Relaxed structures: Co3Pt5

In Co3Pt5, the spins of the Co atoms were started parallel, alternating in sign from one plane of Co to the next, or absent. The atoms, the lattice and the sizes of the moments relaxed in each state.

Co3Pt5 (Cmmm), spins ferromagnetic, relaxed in PBEsol (VASP):
{"group": "Cmmm", "cell": {"a": 7.521, "b": 7.602, "c": 3.778}, "sites": [["Co", "2a", 0, 0, 0], ["Co", "4j", 0, 0.2474, 0.5], ["Pt", "2b", 0, 0.5, 0], ["Pt", "4e", 0.25, 0.25, 0], ["Pt", "4h", 0.2373, 0, 0.5]]}

Co3Pt5 (Cmmm), spins ferromagnetic, relaxed in SOGGA11 (VASP):
{"group": "Cmmm", "cell": {"a": 7.646, "b": 7.66, "c": 3.827}, "sites": [["Co", "2a", 0, 0, 0], ["Co", "4j", 0, 0.2483, 0.5], ["Pt", "2b", 0, 0.5, 0], ["Pt", "4e", 0.25, 0.25, 0], ["Pt", "4h", 0.2401, 0, 0.5]]}

Co3Pt5 (Cmmm), spins alternating (100) planes, relaxed in r2SCAN (VASP):
{"group": "Cmmm", "cell": {"a": 7.579, "b": 7.734, "c": 3.828}, "sites": [["Co", "2a", 0, 0, 0], ["Co", "4j", 0, 0.2525, 0.5], ["Pt", "2b", 0, 0.5, 0], ["Pt", "4e", 0.25, 0.25, 0], ["Pt", "4h", 0.2352, 0, 0.5]]}

Co3Pt5 (Cmmm), spins alternating (100) planes, relaxed in PBEsol (VASP):
{"group": "Cmmm", "cell": {"a": 7.456, "b": 7.64, "c": 3.79}, "sites": [["Co", "2a", 0, 0, 0], ["Co", "4j", 0, 0.2468, 0.5], ["Pt", "2b", 0, 0.5, 0], ["Pt", "4e", 0.25, 0.25, 0], ["Pt", "4h", 0.2377, 0, 0.5]]}

Co3Pt5 (Cmmm), spins alternating (100) planes, relaxed in SOGGA11 (VASP):
{"group": "Cmmm", "cell": {"a": 7.585, "b": 7.697, "c": 3.838}, "sites": [["Co", "2a", 0, 0, 0], ["Co", "4j", 0, 0.2472, 0.5], ["Pt", "2b", 0, 0.5, 0], ["Pt", "4e", 0.25, 0.25, 0], ["Pt", "4h", 0.2406, 0, 0.5]]}

Co3Pt5 (Cmmm), no spin, relaxed in r2SCAN (VASP):
{"group": "Cmmm", "cell": {"a": 7.438, "b": 7.656, "c": 3.785}, "sites": [["Co", "2a", 0, 0, 0], ["Co", "4j", 0, 0.253, 0.5], ["Pt", "2b", 0, 0.5, 0], ["Pt", "4e", 0.25, 0.25, 0], ["Pt", "4h", 0.2321, 0, 0.5]]}

Co3Pt5 (Cmmm), no spin, relaxed in PBEsol (VASP):
{"group": "Cmmm", "cell": {"a": 7.407, "b": 7.594, "c": 3.761}, "sites": [["Co", "2a", 0, 0, 0], ["Co", "4j", 0, 0.2513, 0.5], ["Pt", "2b", 0, 0.5, 0], ["Pt", "4e", 0.25, 0.25, 0], ["Pt", "4h", 0.2344, 0, 0.5]]}

Co3Pt5 (Cmmm), no spin, relaxed in SOGGA11 (VASP):
{"group": "Cmmm", "cell": {"a": 7.529, "b": 7.657, "c": 3.806}, "sites": [["Co", "2a", 0, 0, 0], ["Co", "4j", 0, 0.2512, 0.5], ["Pt", "2b", 0, 0.5, 0], ["Pt", "4e", 0.25, 0.25, 0], ["Pt", "4h", 0.2372, 0, 0.5]]}
